Relaxed structures from a DFT study of the reaction Ni(CO)4 → Ni(CO)3* + CO* (dissociative adsorption) on bare Ru(0001)

They can include metastable forms and reference structures, such as a clean host or a free molecule. Learned potentials proposed many of the starting structures, and made any amorphous part.

A slab (C4NiO4Ru64), relaxed in r2SCAN+rVV10 with the first 32 atoms held:
73
Lattice="10.788 0 0 -5.394 9.3427 0 0 0 27.5" pbc="T T F"
Ru 0 1.557 6
Ru 2.697 1.557 6
Ru 5.394 1.557 6
Ru 8.091 1.557 6
Ru -1.348 3.893 6
Ru 1.349 3.893 6
Ru 4.046 3.893 6
Ru 6.743 3.893 6
Ru -2.697 6.229 6
Ru 0 6.229 6
Ru 2.697 6.229 6
Ru 5.394 6.229 6
Ru -4.045 8.564 6
Ru -1.348 8.564 6
Ru 1.349 8.564 6
Ru 4.046 8.564 6
Ru 1.349 0.779 8.126
Ru 4.045 0.779 8.126
Ru 6.743 0.779 8.126
Ru 9.44 0.779 8.126
Ru 0 3.114 8.126
Ru 2.697 3.114 8.126
Ru 5.394 3.114 8.126
Ru 8.091 3.114 8.126
Ru -1.348 5.45 8.126
Ru 1.349 5.45 8.126
Ru 4.046 5.45 8.126
Ru 6.743 5.45 8.126
Ru -2.697 7.786 8.126
Ru 0 7.786 8.126
Ru 2.697 7.786 8.126
Ru 5.394 7.786 8.126
Ru 5.393 1.554 10.243
Ru -1.346 3.891 10.242
Ru 1.342 3.899 10.245
Ru 4.038 3.897 10.245
Ru 6.745 3.895 10.243
Ru -2.696 6.231 10.247
Ru 0.001 6.228 10.219
Ru 2.689 6.231 10.246
Ru -1.351 8.562 10.247
Ru 1.352 8.563 10.243
Ru -0.002 1.555 10.261
Ru 2.7 1.56 10.268
Ru 8.083 1.562 10.267
Ru 5.393 6.224 10.268
Ru -4.049 8.566 10.26
Ru 4.046 8.567 10.261
Ru 1.344 0.782 12.3
Ru 4.023 0.805 12.296
Ru 6.757 0.797 12.292
Ru 9.433 0.782 12.298
Ru -0.006 3.084 12.301
Ru 2.705 3.084 12.298
Ru 5.391 3.116 12.294
Ru 8.082 3.092 12.292
Ru 4.076 5.458 12.298
Ru 6.709 5.456 12.297
Ru -2.739 7.81 12.299
Ru 2.72 7.807 12.301
Ru 5.389 7.788 12.3
Ru -1.399 5.412 12.389
Ru 0.007 7.848 12.39
Ru 1.383 5.43 12.461
C 2.035 5.068 14.186
C -1.909 5.391 14.294
C -0.217 8.296 14.299
Ni -0.201 6.342 14.424
O -2.683 5.115 15.131
O -0.353 9.102 15.139
O 2.51 4.804 15.212
C 0.033 6.201 16.176
O 0.173 6.117 17.301

A slab (C4NiO4Ru64), relaxed in r2SCAN+rVV10 with the first 32 atoms held:
73
Lattice="10.788 0 0 -5.394 9.3427 0 0 0 27.5" pbc="T T F"
Ru 0 1.557 6
Ru 2.697 1.557 6
Ru 5.394 1.557 6
Ru 8.091 1.557 6
Ru -1.348 3.893 6
Ru 1.349 3.893 6
Ru 4.046 3.893 6
Ru 6.743 3.893 6
Ru -2.697 6.229 6
Ru 0 6.229 6
Ru 2.697 6.229 6
Ru 5.394 6.229 6
Ru -4.045 8.564 6
Ru -1.348 8.564 6
Ru 1.349 8.564 6
Ru 4.046 8.564 6
Ru 1.349 0.779 8.126
Ru 4.045 0.779 8.126
Ru 6.743 0.779 8.126
Ru 9.44 0.779 8.126
Ru 0 3.114 8.126
Ru 2.697 3.114 8.126
Ru 5.394 3.114 8.126
Ru 8.091 3.114 8.126
Ru -1.348 5.45 8.126
Ru 1.349 5.45 8.126
Ru 4.046 5.45 8.126
Ru 6.743 5.45 8.126
Ru -2.697 7.786 8.126
Ru 0 7.786 8.126
Ru 2.697 7.786 8.126
Ru 5.394 7.786 8.126
Ru 2.694 1.559 10.246
Ru 8.089 1.561 10.247
Ru 1.346 3.893 10.226
Ru 4.045 3.893 10.225
Ru -0.005 6.23 10.239
Ru 2.695 6.235 10.232
Ru 5.395 6.231 10.24
Ru 0.002 1.566 10.256
Ru 5.388 1.568 10.255
Ru -1.345 3.893 10.257
Ru 6.735 3.893 10.257
Ru -2.699 6.228 10.266
Ru -4.05 8.568 10.267
Ru -1.348 8.567 10.266
Ru 1.353 8.561 10.256
Ru 4.038 8.562 10.256
Ru 1.318 0.753 12.304
Ru 4.07 0.754 12.303
Ru 6.738 0.784 12.297
Ru 9.436 0.785 12.296
Ru -0.033 3.101 12.299
Ru 5.421 3.102 12.298
Ru 8.088 3.115 12.299
Ru -1.375 5.449 12.295
Ru 6.762 5.45 12.295
Ru -2.7 7.781 12.298
Ru -0.014 7.812 12.294
Ru 2.693 7.833 12.3
Ru 5.404 7.81 12.294
Ru 2.694 3.078 12.446
Ru 1.309 5.472 12.407
Ru 4.076 5.472 12.403
C 2.687 2.283 14.154
C 0.973 5.815 14.311
C 4.407 5.829 14.309
Ni 2.696 4.849 14.452
O 2.681 1.726 15.174
O 0.329 6.265 15.18
O 5.045 6.294 15.174
C 2.699 4.581 16.203
O 2.701 4.411 17.328

A slab (C4NiO4Ru64), relaxed in r2SCAN+rVV10 with the first 32 atoms held:
73
Lattice="10.788 0 0 -5.394 9.3427 0 0 0 27.5" pbc="T T F"
Ru 0 1.557 6
Ru 2.697 1.557 6
Ru 5.394 1.557 6
Ru 8.091 1.557 6
Ru -1.348 3.893 6
Ru 1.348 3.893 6
Ru 4.045 3.893 6
Ru 6.743 3.893 6
Ru -2.697 6.228 6
Ru 0 6.228 6
Ru 2.697 6.228 6
Ru 5.394 6.228 6
Ru -4.045 8.564 6
Ru -1.348 8.564 6
Ru 1.348 8.564 6
Ru 4.045 8.564 6
Ru 1.348 0.779 8.126
Ru 4.045 0.779 8.126
Ru 6.743 0.779 8.126
Ru 9.44 0.779 8.126
Ru 0 3.114 8.126
Ru 2.697 3.114 8.126
Ru 5.394 3.114 8.126
Ru 8.091 3.114 8.126
Ru -1.348 5.45 8.126
Ru 1.348 5.45 8.126
Ru 4.045 5.45 8.126
Ru 6.743 5.45 8.126
Ru -2.697 7.786 8.126
Ru 0 7.786 8.126
Ru 2.697 7.786 8.126
Ru 5.394 7.786 8.126
Ru 0.002 1.556 10.236
Ru 2.689 1.563 10.248
Ru 5.386 1.563 10.241
Ru -1.344 3.893 10.244
Ru 1.346 3.889 10.227
Ru 4.037 3.897 10.242
Ru 2.693 6.228 10.245
Ru 1.345 8.559 10.246
Ru 8.093 1.562 10.252
Ru 6.744 3.892 10.257
Ru -2.705 6.241 10.252
Ru -0.006 6.232 10.261
Ru 5.395 6.229 10.264
Ru -4.05 8.565 10.262
Ru -1.346 8.569 10.265
Ru 4.036 8.569 10.263
Ru 4.055 0.747 12.295
Ru 1.335 0.762 12.3
Ru 6.736 0.778 12.293
Ru 9.431 0.779 12.294
Ru 5.424 3.132 12.289
Ru 8.061 3.09 12.288
Ru -1.399 5.478 12.327
Ru 4.082 5.461 12.297
Ru 6.716 5.462 12.288
Ru -2.707 7.809 12.297
Ru -0.013 7.824 12.294
Ru 2.716 7.82 12.297
Ru 5.391 7.791 12.295
Ru -0.027 3.092 12.381
Ru 1.376 5.521 12.408
Ru 2.752 3.078 12.479
C -0.571 4.026 14.029
C 3.301 2.714 14.245
C 1.699 5.934 14.295
Ni 1.272 3.971 14.445
O -1.456 4.663 14.552
O 3.794 2.393 15.248
O 1.967 6.659 15.174
C 1.245 3.802 16.209
O 1.191 3.696 17.34

A slab (C4NiO4Ru64), relaxed in r2SCAN+rVV10 with the first 32 atoms held:
73
Lattice="10.788 0 0 -5.394 9.3427 0 0 0 27.5" pbc="T T F"
Ru 0 1.557 6
Ru 2.697 1.557 6
Ru 5.394 1.557 6
Ru 8.091 1.557 6
Ru -1.348 3.893 6
Ru 1.349 3.893 6
Ru 4.046 3.893 6
Ru 6.743 3.893 6
Ru -2.697 6.229 6
Ru 0 6.229 6
Ru 2.697 6.229 6
Ru 5.394 6.229 6
Ru -4.045 8.564 6
Ru -1.348 8.564 6
Ru 1.349 8.564 6
Ru 4.046 8.564 6
Ru 1.349 0.779 8.126
Ru 4.045 0.779 8.126
Ru 6.743 0.779 8.126
Ru 9.44 0.779 8.126
Ru 0 3.114 8.126
Ru 2.697 3.114 8.126
Ru 5.394 3.114 8.126
Ru 8.091 3.114 8.126
Ru -1.348 5.45 8.126
Ru 1.349 5.45 8.126
Ru 4.046 5.45 8.126
Ru 6.743 5.45 8.126
Ru -2.697 7.786 8.126
Ru 0 7.786 8.126
Ru 2.697 7.786 8.126
Ru 5.394 7.786 8.126
Ru -0.002 1.556 10.236
Ru 2.691 1.554 10.25
Ru 5.389 1.557 10.245
Ru -1.36 3.889 10.232
Ru 1.35 3.904 10.226
Ru -2.701 6.232 10.235
Ru 0.009 6.227 10.226
Ru -1.356 8.564 10.25
Ru 8.089 1.561 10.255
Ru 4.033 3.892 10.259
Ru 6.743 3.893 10.254
Ru 2.693 6.23 10.257
Ru 5.387 6.23 10.261
Ru -4.042 8.568 10.266
Ru 1.341 8.559 10.259
Ru 4.04 8.56 10.261
Ru 1.356 0.762 12.294
Ru 4.043 0.781 12.299
Ru 6.734 0.778 12.295
Ru 9.422 0.751 12.292
Ru 2.712 3.086 12.293
Ru 5.385 3.116 12.295
Ru 8.048 3.094 12.3
Ru 6.707 5.452 12.292
Ru -2.711 7.806 12.293
Ru -0.018 7.817 12.294
Ru 5.414 7.8 12.296
Ru 0.003 3.092 12.416
Ru 1.325 5.44 12.387
Ru 4.082 5.425 12.361
Ru -1.371 5.472 12.418
Ru 2.691 7.835 12.361
C 2.677 6.217 13.736
C -0.063 2.636 14.319
C -1.786 5.656 14.323
Ni -0.093 4.622 14.424
O 2.811 6.302 14.915
O -0.115 1.906 15.23
O -2.438 5.993 15.233
C 0.458 4.934 16.087
O 0.814 5.135 17.148

A slab (C4NiO4Ru64), relaxed in r2SCAN+rVV10 with the first 32 atoms held:
73
Lattice="10.788 0 0 -5.394 9.3427 0 0 0 27.5" pbc="T T F"
Ru 0 1.557 6
Ru 2.697 1.557 6
Ru 5.394 1.557 6
Ru 8.091 1.557 6
Ru -1.348 3.893 6
Ru 1.349 3.893 6
Ru 4.046 3.893 6
Ru 6.743 3.893 6
Ru -2.697 6.229 6
Ru 0 6.229 6
Ru 2.697 6.229 6
Ru 5.394 6.229 6
Ru -4.045 8.564 6
Ru -1.348 8.564 6
Ru 1.349 8.564 6
Ru 4.046 8.564 6
Ru 1.349 0.779 8.126
Ru 4.045 0.779 8.126
Ru 6.743 0.779 8.126
Ru 9.44 0.779 8.126
Ru 0 3.114 8.126
Ru 2.697 3.114 8.126
Ru 5.394 3.114 8.126
Ru 8.091 3.114 8.126
Ru -1.348 5.45 8.126
Ru 1.349 5.45 8.126
Ru 4.046 5.45 8.126
Ru 6.743 5.45 8.126
Ru -2.697 7.786 8.126
Ru 0 7.786 8.126
Ru 2.697 7.786 8.126
Ru 5.394 7.786 8.126
Ru 0.004 1.559 10.237
Ru 2.694 1.553 10.243
Ru 5.385 1.561 10.241
Ru 8.092 1.559 10.238
Ru -1.355 3.899 10.241
Ru 1.348 3.908 10.217
Ru 1.343 8.56 10.246
Ru 4.04 3.897 10.256
Ru 6.737 3.891 10.266
Ru -2.698 6.233 10.255
Ru 0.011 6.223 10.253
Ru 2.685 6.226 10.264
Ru 5.389 6.238 10.261
Ru -4.044 8.566 10.262
Ru -1.353 8.572 10.262
Ru 4.043 8.564 10.253
Ru 1.346 0.743 12.298
Ru 9.43 0.745 12.287
Ru 4.058 0.75 12.296
Ru 6.74 0.777 12.291
Ru 5.411 3.126 12.295
Ru 8.059 3.123 12.289
Ru 6.74 5.45 12.299
Ru -1.35 5.473 12.299
Ru -2.699 7.786 12.298
Ru -0.023 7.797 12.298
Ru 5.42 7.805 12.296
Ru -0.067 3.102 12.385
Ru 2.741 3.078 12.418
Ru 4.1 5.442 12.355
Ru 1.33 5.451 12.41
Ru 2.69 7.85 12.356
C 2.656 6.317 13.73
C -0.47 2.809 14.287
C 3.091 2.876 14.343
Ni 1.276 3.681 14.398
O 2.891 6.332 14.899
O -1.138 2.398 15.157
O 3.749 2.534 15.246
C 1.214 4.316 16.057
O 1.136 4.737 17.109

A slab (C4NiO4Ru64), relaxed in r2SCAN+rVV10 with the first 32 atoms held:
73
Lattice="10.788 0 0 -5.394 9.3427 0 0 0 27.5" pbc="T T F"
Ru 0 1.557 6
Ru 2.697 1.557 6
Ru 5.394 1.557 6
Ru 8.091 1.557 6
Ru -1.348 3.893 6
Ru 1.349 3.893 6
Ru 4.046 3.893 6
Ru 6.743 3.893 6
Ru -2.697 6.229 6
Ru 0 6.229 6
Ru 2.697 6.229 6
Ru 5.394 6.229 6
Ru -4.045 8.564 6
Ru -1.348 8.564 6
Ru 1.349 8.564 6
Ru 4.046 8.564 6
Ru 1.349 0.779 8.126
Ru 4.045 0.779 8.126
Ru 6.743 0.779 8.126
Ru 9.44 0.779 8.126
Ru 0 3.114 8.126
Ru 2.697 3.114 8.126
Ru 5.394 3.114 8.126
Ru 8.091 3.114 8.126
Ru -1.348 5.45 8.126
Ru 1.349 5.45 8.126
Ru 4.046 5.45 8.126
Ru 6.743 5.45 8.126
Ru -2.697 7.786 8.126
Ru 0 7.786 8.126
Ru 2.697 7.786 8.126
Ru 5.394 7.786 8.126
Ru 8.089 1.554 10.243
Ru -1.345 3.897 10.244
Ru 1.35 3.898 10.246
Ru 4.039 3.892 10.242
Ru 6.736 3.895 10.243
Ru 0.004 6.231 10.246
Ru 2.694 6.227 10.219
Ru 5.389 6.231 10.247
Ru 1.342 8.562 10.243
Ru 4.044 8.562 10.248
Ru -0.008 1.56 10.268
Ru 2.694 1.555 10.26
Ru 5.398 1.561 10.267
Ru -2.7 6.224 10.267
Ru -4.045 8.567 10.261
Ru -1.353 8.566 10.261
Ru 1.346 0.782 12.3
Ru 4.047 0.783 12.299
Ru 6.721 0.798 12.293
Ru 9.456 0.803 12.295
Ru -0.014 3.083 12.298
Ru 2.696 3.084 12.301
Ru 5.396 3.091 12.292
Ru 8.084 3.116 12.293
Ru -1.386 5.459 12.297
Ru 6.77 5.457 12.296
Ru -2.699 7.787 12.3
Ru -0.031 7.806 12.301
Ru 5.428 7.811 12.299
Ru 4.09 5.414 12.392
Ru 2.683 7.847 12.391
Ru 1.306 5.428 12.459
C 0.666 5.062 14.188
C 4.598 5.388 14.296
C 2.844 8.292 14.307
Ni 2.885 6.337 14.426
O 5.367 5.11 15.137
O 0.19 4.789 15.211
O 2.925 9.098 15.154
C 2.659 6.196 16.179
O 2.524 6.111 17.304

A slab (C4NiO4Ru64), relaxed in r2SCAN+rVV10 with the first 32 atoms held:
73
Lattice="10.788 0 0 -5.394 9.3427 0 0 0 27.5" pbc="T T F"
Ru 0 1.557 6
Ru 2.697 1.557 6
Ru 5.394 1.557 6
Ru 8.091 1.557 6
Ru -1.348 3.893 6
Ru 1.348 3.893 6
Ru 4.045 3.893 6
Ru 6.743 3.893 6
Ru -2.697 6.228 6
Ru 0 6.228 6
Ru 2.697 6.228 6
Ru 5.394 6.228 6
Ru -4.045 8.564 6
Ru -1.348 8.564 6
Ru 1.348 8.564 6
Ru 4.045 8.564 6
Ru 1.348 0.779 8.126
Ru 4.045 0.779 8.126
Ru 6.743 0.779 8.126
Ru 9.44 0.779 8.126
Ru 0 3.114 8.126
Ru 2.697 3.114 8.126
Ru 5.394 3.114 8.126
Ru 8.091 3.114 8.126
Ru -1.348 5.45 8.126
Ru 1.348 5.45 8.126
Ru 4.045 5.45 8.126
Ru 6.743 5.45 8.126
Ru -2.697 7.786 8.126
Ru 0 7.786 8.126
Ru 2.697 7.786 8.126
Ru 5.394 7.786 8.126
Ru 2.694 1.56 10.249
Ru 5.388 1.554 10.246
Ru -1.348 3.883 10.244
Ru 1.347 3.901 10.235
Ru 4.053 3.885 10.225
Ru 6.75 3.901 10.241
Ru -2.704 6.233 10.243
Ru 0.003 6.23 10.244
Ru 2.694 6.22 10.25
Ru 4.043 8.557 10.247
Ru 0.004 1.562 10.254
Ru 8.084 1.558 10.253
Ru 5.389 6.229 10.258
Ru -4.051 8.569 10.277
Ru -1.35 8.556 10.259
Ru 1.35 8.57 10.267
Ru 4.046 0.747 12.3
Ru 1.332 0.757 12.298
Ru 6.735 0.789 12.294
Ru 9.433 0.783 12.299
Ru -0.025 3.103 12.291
Ru 5.454 3.085 12.301
Ru 8.077 3.096 12.291
Ru 1.337 5.475 12.293
Ru 6.747 5.465 12.295
Ru -2.715 7.8 12.3
Ru 0.016 7.797 12.297
Ru 2.672 7.803 12.297
Ru 5.408 7.812 12.301
Ru 2.636 3.085 12.448
Ru -1.352 5.446 12.432
Ru 4.041 5.515 12.443
C 2.393 2.813 14.322
Ni 4.278 3.762 14.295
C -1.376 5.43 14.309
C 4.158 5.866 14.317
O 1.976 2.57 15.382
C 5.436 3.127 15.449
O 4.164 6.359 15.373
O -1.396 5.415 15.459
O 6.235 2.689 16.135
